Relaxed surfaces of Ba5Nb4O15 (P-3m1)

Miller indices refer to the conventional cell with roughly a = 5.8 Å, c = 11.8 Å. A slab's termination, or an adsorbate's site, needn't be the most stable one. Unless it was free, the lattice is the bulk crystal's, which may come from another functional.

A (0001) slab with H added as an adsorbate (Ba5HNb4O15, net moment 1 μB), relaxed in r2SCAN with the first 9 atoms held:
25
Lattice="5.8115 0 0 -2.9058 5.0329 0 0 0 25.9464" pbc="T T F"
Ba 0.005 3.358 6.864
O 4.301 0.625 7.137
O 1.298 1 7.124
O 3.119 3.411 7.13
Nb 0.005 0.001 7.954
Ba 2.909 1.678 9.186
O -0.079 1.726 9.44
O 1.451 4.106 9.443
O -1.375 4.241 9.442
Nb -0.029 3.357 10.5
O 4.33 2.547 11.733
Ba 2.891 5.029 11.682
O 1.42 2.494 11.795
O 0.017 5.028 11.758
Nb 2.883 1.683 12.887
O 4.402 0.798 14.012
O 1.502 0.796 14.131
O 2.953 3.273 14.118
Ba -0.034 3.369 14.095
Nb 5.681 0.082 15.364
O -0.091 1.663 16.298
O 1.412 4.239 16.276
Ba 2.737 1.781 16.469
O -1.58 4.221 16.571
H -0.715 3.804 16.695

A (0001) slab (Ba5Nb4O15), relaxed in r2SCAN with the first 9 atoms held:
24
Lattice="5.8115 0 0 -2.9058 5.0329 0 0 0 25.9464" pbc="T T F"
Ba 0.005 3.358 6.864
O 4.301 0.625 7.137
O 1.298 1 7.124
O 3.119 3.411 7.13
Nb 0.005 0.001 7.954
Ba 2.909 1.678 9.186
O -0.079 1.726 9.44
O 1.451 4.106 9.443
O -1.375 4.241 9.442
Nb -0.001 3.358 10.494
Ba 5.807 0.004 11.716
O 1.431 2.463 11.713
O 4.332 2.559 11.715
O 0.054 5.024 11.723
Nb 2.899 1.682 12.938
O 1.531 0.797 13.993
O 4.357 0.932 13.997
O 2.823 3.313 13.986
Ba -0.009 3.359 14.248
Nb 5.801 0.005 15.479
O 0.214 1.623 16.309
O -1.614 4.036 16.288
O 1.391 4.407 16.311
Ba 2.897 1.684 16.568
